Relaxed surfaces of Zr3SiO (Cmcm)

Miller indices refer to the conventional cell with roughly a = 3.5 Å, b = 11.1 Å, c = 8.5 Å. A slab's termination, or an adsorbate's site, needn't be the most stable one. Unless it was free, the lattice is the bulk crystal's, which may come from another functional.

A (110) slab with H added as an adsorbate (HO6Si6Zr18), relaxed in RPBE with the first 18 atoms held:
31
Lattice="5.8596 0 0 0 8.5581 0 0 0 24.189" pbc="T T F"
Si 1.875 2.14 6.432
Zr 0.827 4.749 6.445
Zr 0.827 8.089 6.445
Zr 4.148 6.419 7.345
O 4.801 4.307 7.524
O 4.801 8.53 7.524
Zr 5.357 2.14 7.735
Si 1.667 6.419 8.334
Zr 2.74 0.494 8.588
Zr 2.74 3.785 8.588
Zr 5.706 4.755 9.668
Zr 5.706 8.082 9.668
Si 0.974 2.14 9.97
Zr 3.112 6.419 10.651
O 3.721 0 10.845
O 3.721 4.279 10.845
Zr 4.329 2.14 11.038
Si 0.608 6.419 11.719
Zr 1.733 0.482 12.024
Zr 1.733 3.797 12.024
Zr 4.696 4.767 13.107
Zr 4.696 8.07 13.107
Si 5.776 2.14 13.382
Zr 2.077 6.419 13.946
O 2.648 0.019 14.161
O 2.648 4.26 14.161
Zr 3.286 2.14 14.346
Zr 0.786 0.436 15.263
Zr 0.786 3.843 15.263
Si 5.543 6.419 15.25
H 1.869 2.14 15.965

A (110) slab with H added as an adsorbate (HO6Si6Zr18), relaxed in RPBE with the first 18 atoms held:
31
Lattice="5.8596 0 0 0 8.5581 0 0 0 24.189" pbc="T T F"
Si 1.875 2.14 6.432
Zr 0.827 4.749 6.445
Zr 0.827 8.089 6.445
Zr 4.148 6.419 7.345
O 4.801 4.307 7.524
O 4.801 8.53 7.524
Zr 5.357 2.14 7.735
Si 1.667 6.419 8.334
Zr 2.74 0.494 8.588
Zr 2.74 3.785 8.588
Zr 5.706 4.755 9.668
Zr 5.706 8.082 9.668
Si 0.974 2.14 9.97
Zr 3.112 6.419 10.651
O 3.721 0 10.845
O 3.721 4.279 10.845
Zr 4.329 2.14 11.038
Si 0.608 6.419 11.719
Zr 1.734 0.47 12.014
Zr 1.734 3.809 12.014
Zr 4.692 4.773 13.09
Zr 4.692 8.064 13.09
Si 5.786 2.14 13.353
Zr 2.088 6.419 13.959
O 2.635 0.03 14.171
O 2.635 4.249 14.171
Zr 3.285 2.14 14.283
Si 5.586 6.419 15.227
Zr 0.771 0.529 15.287
Zr 0.771 3.75 15.287
H 0.453 2.139 16.53
